Relaxed structures: Fm-3m Co2MnGa(100) on P63mc BeO(10-10)

3 cells of Co2MnGa(100) on 4 of BeO(10-10), with [001] along [1-210]; the film is strained by +2.9% and −5.0% in the plane and +1.2% along its normal. The learned potential PET-MAD placed the film on the substrate, for up to three pairs of terminations. DFT then relaxed up to 6 Å on each side of the interface, with the rest of the substrate held and the rest of the film rigid, and the same atoms of each slab alone.

The interface (56 Be, 30 Co, 15 Ga, 15 Mn and 56 O atoms), relaxed in r2SCAN+rVV10:
172
Lattice="-5.3774 0 0 -2.6887 -8.7324 0 0 0 43.2" pbc="T T F"
O -5.379 -5.989 6.83
O -2.69 -5.989 6.83
O -5.379 -1.623 6.83
O -2.69 -1.623 6.83
Be -5.379 -4.506 7.053
Be -2.69 -4.506 7.053
Be -5.379 -0.14 7.053
Be -2.69 -0.14 7.053
O -6.724 -8.194 7.53
O -4.035 -8.194 7.53
Be -6.723 -6.535 7.464
Be -4.034 -6.535 7.464
O -4.035 -3.828 7.53
O -1.346 -3.828 7.53
Be -4.034 -2.169 7.464
Be -1.345 -2.169 7.464
O -6.723 -6.01 9.122
O -4.034 -6.01 9.122
O -4.034 -1.644 9.122
O -1.345 -1.644 9.122
Be -6.722 -4.381 9.153
Be -4.033 -4.381 9.153
Be -4.033 -0.015 9.153
Be -1.344 -0.015 9.153
O -5.377 -8.195 9.881
O -2.689 -8.195 9.881
Be -5.378 -6.539 9.874
Be -2.689 -6.539 9.874
O -5.377 -3.829 9.881
O -2.689 -3.829 9.881
Be -5.378 -2.173 9.874
Be -2.689 -2.173 9.874
O -5.377 -6.017 11.435
O -2.689 -6.017 11.435
Be -5.377 -4.366 11.435
Be -2.689 -4.366 11.435
O -5.377 -1.65 11.435
O -2.689 -1.65 11.435
Be -2.689 0 11.435
Be 0 0 11.435
O -6.722 -8.2 12.211
O -4.033 -8.2 12.211
Be -6.722 -6.55 12.211
Be -4.033 -6.55 12.211
O -4.033 -3.833 12.211
O -1.344 -3.833 12.211
Be -4.033 -2.183 12.211
Be -1.344 -2.183 12.211
O -6.722 -6.017 13.764
O -4.033 -6.017 13.764
Be -4.033 -4.366 13.764
Be -1.344 -4.366 13.764
O -4.033 -1.65 13.764
O -1.344 -1.65 13.764
Be -4.033 0 13.764
Be -1.344 0 13.764
O -5.377 -8.2 14.54
O -2.689 -8.2 14.54
Be -5.377 -6.55 14.54
Be -2.689 -6.55 14.54
O -5.377 -3.833 14.54
O -2.689 -3.833 14.54
Be -5.377 -2.183 14.54
Be -2.689 -2.183 14.54
O -5.377 -6.017 16.092
O -2.689 -6.017 16.092
Be -5.377 -4.366 16.092
Be -2.689 -4.366 16.092
O -5.377 -1.65 16.092
O -2.689 -1.65 16.092
Be -2.689 0 16.092
Be 0 0 16.092
O -6.722 -8.2 16.869
O -4.033 -8.2 16.869
Be -6.722 -6.55 16.869
Be -4.033 -6.55 16.869
O -4.033 -3.833 16.869
O -1.344 -3.833 16.869
Be -4.033 -2.183 16.869
Be -1.344 -2.183 16.869
Be -6.721 -8.728 18.438
Be -4.033 -8.728 18.438
O -6.721 -6.015 18.414
O -4.034 -6.016 18.415
Be -4.034 -4.357 18.417
Be -1.343 -4.356 18.418
O -4.034 -1.645 18.429
O -1.343 -1.644 18.428
O -5.377 -8.197 19.211
O -2.689 -8.2 19.21
Be -5.378 -6.562 19.166
Be -2.688 -6.563 19.161
O -5.377 -3.821 19.178
O -2.689 -3.823 19.175
Be -5.378 -2.177 19.195
Be -2.688 -2.178 19.189
O -5.377 -6.004 20.738
O -2.688 -6 20.718
Be -5.377 -4.369 20.748
Be -2.689 -4.367 20.744
Be -5.378 -8.716 20.84
Be -2.689 -8.717 20.838
O -5.377 -1.645 20.799
O -2.689 -1.644 20.778
Be -6.729 -6.576 21.37
Be -4.025 -6.576 21.372
O -4.034 -3.848 21.438
O -1.343 -3.847 21.438
O -6.724 -8.125 21.515
O -4.031 -8.126 21.515
Be -4.027 -2.281 21.461
Be -1.35 -2.28 21.46
Co -4.016 -4.022 23.466
Co -1.366 -4.015 23.464
Co -6.723 -7.571 23.57
Co -4.037 -7.572 23.57
Co -3.972 -1.373 23.744
Co -1.41 -1.375 23.747
Ga -5.381 -5.793 24.98
Mn -2.692 -5.789 25.022
Mn -5.38 -2.875 25.231
Mn -5.381 -8.656 25.346
Ga -2.691 -8.666 25.327
Ga -2.693 -2.92 25.256
Co -6.714 -7.156 26.623
Co -4.047 -7.157 26.621
Co -6.711 -4.383 26.596
Co -4.051 -4.384 26.597
Co -4.029 -1.44 26.681
Co -1.355 -1.441 26.681
Ga -5.381 -8.666 28.085
Mn -2.692 -8.672 28.071
Mn -5.381 -5.77 28.076
Ga -2.692 -5.77 28.089
Ga -5.381 -2.904 28.08
Mn -2.692 -2.906 28.071
Co -6.725 -7.236 29.513
Co -4.037 -7.236 29.513
Co -4.037 -4.325 29.513
Co -1.348 -4.325 29.513
Co -4.037 -1.414 29.513
Co -1.348 -1.414 29.513
Mn -5.381 -8.691 30.945
Ga -2.692 -8.691 30.945
Ga -5.381 -5.781 30.945
Mn -2.692 -5.781 30.945
Mn -5.381 -2.87 30.945
Ga -2.693 -2.87 30.945
Co -6.725 -7.236 32.377
Co -4.037 -7.236 32.377
Co -4.037 -4.325 32.377
Co -1.348 -4.325 32.377
Co -4.037 -1.414 32.377
Co -1.348 -1.414 32.377
Ga -5.381 -8.691 33.808
Mn -2.692 -8.691 33.808
Mn -5.381 -5.781 33.808
Ga -2.692 -5.781 33.808
Ga -5.381 -2.87 33.808
Mn -2.693 -2.87 33.808
Co -6.725 -7.236 35.24
Co -4.037 -7.236 35.24
Co -4.037 -4.325 35.24
Co -1.348 -4.325 35.24
Co -4.037 -1.414 35.24
Co -1.348 -1.414 35.24
Mn -5.381 -8.691 36.671
Ga -2.692 -8.691 36.671
Ga -5.381 -5.781 36.671
Mn -2.692 -5.781 36.671
Mn -5.381 -2.87 36.671
Ga -2.693 -2.87 36.671

The strained slab of Fm-3m Co2MnGa(100) alone (30 Co, 15 Ga and 15 Mn atoms), relaxed in r2SCAN+rVV10:
60
Lattice="-5.3774 0 0 -2.6887 -8.7324 0 0 0 25.92" pbc="T T F"
Co -6.737 -7.378 6.367
Co -4.049 -7.378 6.364
Co -6.737 -4.467 6.364
Co -4.048 -4.467 6.367
Co -4.049 -1.556 6.364
Co -1.36 -1.556 6.367
Ga -5.393 -5.923 7.929
Ga -2.704 -3.012 7.929
Ga -5.393 -0.101 7.929
Mn -2.704 -5.923 7.953
Mn -5.393 -3.012 7.953
Mn -2.704 -0.101 7.953
Co -6.737 -7.378 9.389
Co -4.048 -7.378 9.389
Co -6.737 -4.467 9.389
Co -4.048 -4.467 9.389
Co -4.048 -1.556 9.389
Co -1.36 -1.556 9.389
Mn -5.393 -5.923 10.804
Ga -2.704 -5.923 10.818
Ga -5.393 -3.012 10.818
Mn -2.704 -3.012 10.804
Mn -5.393 -0.101 10.804
Ga -2.704 -0.101 10.818
Co -6.737 -7.378 12.244
Co -4.048 -7.378 12.244
Co -6.737 -4.467 12.244
Co -4.048 -4.467 12.244
Co -4.048 -1.556 12.244
Co -1.36 -1.556 12.244
Ga -5.393 -5.923 13.676
Mn -2.704 -5.923 13.676
Mn -5.393 -3.012 13.676
Ga -2.704 -3.012 13.676
Ga -5.393 -0.101 13.676
Mn -2.704 -0.101 13.676
Co -6.737 -7.378 15.107
Co -4.048 -7.378 15.107
Co -6.737 -4.467 15.107
Co -4.048 -4.467 15.107
Co -4.048 -1.556 15.107
Co -1.36 -1.556 15.107
Mn -5.393 -5.923 16.539
Ga -2.704 -5.923 16.539
Ga -5.393 -3.012 16.539
Mn -2.704 -3.012 16.539
Mn -5.393 -0.101 16.539
Ga -2.704 -0.101 16.539
Co -6.737 -7.378 17.971
Co -4.048 -7.378 17.971
Co -6.737 -4.467 17.971
Co -4.048 -4.467 17.971
Co -4.048 -1.556 17.971
Co -1.36 -1.556 17.971
Ga -5.393 -5.923 19.402
Mn -2.704 -5.923 19.402
Mn -5.393 -3.012 19.402
Ga -2.704 -3.012 19.402
Ga -5.393 -0.101 19.402
Mn -2.704 -0.101 19.402

The interface (56 Be, 30 Co, 15 Ga, 15 Mn and 56 O atoms), relaxed in r2SCAN+rVV10:
172
Lattice="-5.3774 0 0 -2.6887 -8.7324 0 0 0 43.2" pbc="T T F"
O -5.379 -5.989 6.738
O -2.69 -5.989 6.738
O -5.379 -1.623 6.738
O -2.69 -1.623 6.738
Be -5.379 -4.506 6.96
Be -2.69 -4.506 6.96
Be -5.379 -0.14 6.96
Be -2.69 -0.14 6.96
O -6.724 -8.194 7.438
O -4.035 -8.194 7.438
Be -6.723 -6.535 7.372
Be -4.034 -6.535 7.372
O -4.035 -3.828 7.438
O -1.346 -3.828 7.438
Be -4.034 -2.169 7.372
Be -1.345 -2.169 7.372
O -6.723 -6.01 9.03
O -4.034 -6.01 9.03
O -4.034 -1.644 9.03
O -1.345 -1.644 9.03
Be -6.722 -4.381 9.061
Be -4.033 -4.381 9.061
Be -4.033 -0.015 9.061
Be -1.344 -0.015 9.061
O -5.377 -8.195 9.789
O -2.689 -8.195 9.789
Be -5.378 -6.539 9.782
Be -2.689 -6.539 9.782
O -5.377 -3.829 9.789
O -2.689 -3.829 9.789
Be -5.378 -2.173 9.782
Be -2.689 -2.173 9.782
O -5.377 -6.017 11.343
O -2.689 -6.017 11.343
Be -5.377 -4.366 11.343
Be -2.689 -4.366 11.343
O -5.377 -1.65 11.343
O -2.689 -1.65 11.343
Be -2.689 0 11.343
Be 0 0 11.343
O -6.722 -8.2 12.119
O -4.033 -8.2 12.119
Be -6.722 -6.55 12.119
Be -4.033 -6.55 12.119
O -4.033 -3.833 12.119
O -1.344 -3.833 12.119
Be -4.033 -2.183 12.119
Be -1.344 -2.183 12.119
O -6.722 -6.017 13.672
O -4.033 -6.017 13.672
Be -4.033 -4.366 13.672
Be -1.344 -4.366 13.672
O -4.033 -1.65 13.672
O -1.344 -1.65 13.672
Be -4.033 0 13.672
Be -1.344 0 13.672
O -5.377 -8.2 14.448
O -2.689 -8.2 14.448
Be -5.377 -6.55 14.448
Be -2.689 -6.55 14.448
O -5.377 -3.833 14.448
O -2.689 -3.833 14.448
Be -5.377 -2.183 14.448
Be -2.689 -2.183 14.448
O -5.377 -6.017 16
O -2.689 -6.017 16
Be -5.377 -4.366 16
Be -2.689 -4.366 16
O -5.377 -1.65 16
O -2.689 -1.65 16
Be -2.689 0 16
Be 0 0 16
O -6.722 -8.2 16.776
O -4.033 -8.2 16.776
Be -6.722 -6.55 16.776
Be -4.033 -6.55 16.776
O -4.033 -3.833 16.776
O -1.344 -3.833 16.776
Be -4.033 -2.183 16.776
Be -1.344 -2.183 16.776
Be -6.722 -8.722 18.331
Be -4.033 -8.719 18.337
O -6.722 -6.011 18.332
O -4.033 -6.017 18.342
Be -4.033 -4.363 18.346
Be -1.344 -4.359 18.34
O -4.033 -1.648 18.322
O -1.345 -1.645 18.326
O -5.384 -8.188 19.095
O -2.682 -8.188 19.095
Be -5.387 -6.548 19.094
Be -2.679 -6.548 19.094
O -5.382 -3.83 19.103
O -2.684 -3.83 19.102
Be -5.375 -2.195 19.065
Be -2.691 -2.196 19.065
O -5.371 -1.626 20.644
O -2.695 -1.626 20.644
Be -5.382 -8.714 20.696
Be -2.685 -8.714 20.696
O -5.387 -6.008 20.696
O -2.679 -6.008 20.697
Be -5.381 -4.342 20.75
Be -2.685 -4.342 20.75
Be -4.033 -6.656 21.247
Be -4.033 -2.256 21.244
Be -1.344 -2.221 21.21
O -6.722 -8.205 21.425
O -4.033 -8.188 21.362
Be -6.722 -6.635 21.392
O -4.033 -3.778 21.369
O -1.344 -3.735 21.426
Mn -4.034 -0.008 23.594
Mn -1.345 -3.16 23.686
Ga -1.344 -0.059 23.804
Ga -6.723 -5.923 23.909
Mn -4.034 -5.885 23.867
Ga -4.034 -3.075 23.887
Co -5.384 -1.551 25.08
Co -2.683 -1.551 25.078
Co -5.372 -7.396 25.215
Co -2.697 -7.396 25.216
Co -5.38 -4.471 25.261
Co -2.687 -4.471 25.26
Ga -1.345 -2.964 26.629
Ga -4.034 -0.143 26.611
Mn -1.345 -0.132 26.645
Mn -6.722 -5.941 26.684
Ga -4.034 -5.939 26.691
Mn -4.034 -2.976 26.658
Co -5.383 -7.407 28.078
Co -2.683 -7.406 28.078
Co -5.385 -4.451 28.075
Co -2.684 -4.451 28.077
Co -5.378 -1.552 28.088
Co -2.69 -1.552 28.087
Ga -6.722 -5.925 29.517
Mn -4.034 -5.925 29.517
Ga -4.034 -3.014 29.517
Mn -1.345 -3.014 29.517
Mn -4.034 -0.103 29.517
Ga -1.345 -0.103 29.517
Co -5.378 -7.38 30.949
Co -2.689 -7.38 30.949
Co -5.378 -4.469 30.949
Co -2.689 -4.469 30.949
Co -5.378 -1.558 30.949
Co -2.689 -1.558 30.949
Mn -6.722 -5.925 32.38
Ga -4.034 -5.925 32.38
Mn -4.034 -3.014 32.38
Ga -1.345 -3.014 32.38
Ga -4.034 -0.103 32.38
Mn -1.345 -0.103 32.38
Co -5.378 -7.38 33.812
Co -2.689 -7.38 33.812
Co -5.378 -4.469 33.812
Co -2.689 -4.469 33.812
Co -5.378 -1.558 33.812
Co -2.689 -1.558 33.812
Ga -6.722 -5.925 35.243
Mn -4.034 -5.925 35.243
Ga -4.034 -3.014 35.243
Mn -1.345 -3.014 35.243
Mn -4.034 -0.103 35.243
Ga -1.345 -0.103 35.243
Co -5.378 -7.38 36.675
Co -2.689 -7.38 36.675
Co -5.378 -4.469 36.675
Co -2.689 -4.469 36.675
Co -5.378 -1.558 36.675
Co -2.689 -1.558 36.675

The strained slab of Fm-3m Co2MnGa(100) alone (30 Co, 15 Ga and 15 Mn atoms), relaxed in r2SCAN+rVV10:
60
Lattice="-5.3774 0 0 -2.6887 -8.7324 0 0 0 25.92" pbc="T T F"
Mn -6.727 -8.537 6.465
Mn -4.038 -5.626 6.465
Mn -1.35 -2.716 6.465
Ga -4.038 -8.537 6.583
Ga -6.727 -5.626 6.583
Ga -4.038 -2.715 6.583
Co -5.383 -7.082 7.911
Co -2.694 -7.082 7.911
Co -5.383 -4.171 7.911
Co -2.694 -4.171 7.911
Co -5.383 -1.26 7.911
Co -2.694 -1.26 7.911
Ga -6.727 -8.537 9.374
Mn -4.038 -8.537 9.388
Mn -6.727 -5.626 9.388
Ga -4.038 -5.626 9.374
Mn -4.038 -2.715 9.388
Ga -1.349 -2.716 9.374
Co -5.383 -7.082 10.809
Co -2.694 -7.082 10.808
Co -5.383 -4.171 10.808
Co -2.694 -4.171 10.809
Co -5.383 -1.26 10.809
Co -2.694 -1.26 10.808
Mn -6.727 -8.537 12.244
Ga -4.038 -8.537 12.244
Ga -6.727 -5.626 12.244
Mn -4.038 -5.626 12.244
Ga -4.038 -2.715 12.244
Mn -1.35 -2.715 12.244
Co -5.383 -7.082 13.676
Co -2.694 -7.082 13.676
Co -5.383 -4.171 13.676
Co -2.694 -4.171 13.676
Co -5.383 -1.26 13.676
Co -2.694 -1.26 13.676
Ga -6.727 -8.537 15.107
Mn -4.038 -8.537 15.107
Mn -6.727 -5.626 15.107
Ga -4.038 -5.626 15.107
Mn -4.038 -2.715 15.107
Ga -1.35 -2.715 15.107
Co -5.383 -7.082 16.539
Co -2.694 -7.082 16.539
Co -5.383 -4.171 16.539
Co -2.694 -4.171 16.539
Co -5.383 -1.26 16.539
Co -2.694 -1.26 16.539
Mn -6.727 -8.537 17.971
Ga -4.038 -8.537 17.971
Ga -6.727 -5.626 17.971
Mn -4.038 -5.626 17.971
Ga -4.038 -2.715 17.971
Mn -1.35 -2.715 17.971
Co -5.383 -7.082 19.402
Co -2.694 -7.082 19.402
Co -5.383 -4.171 19.402
Co -2.694 -4.171 19.402
Co -5.383 -1.26 19.402
Co -2.694 -1.26 19.402
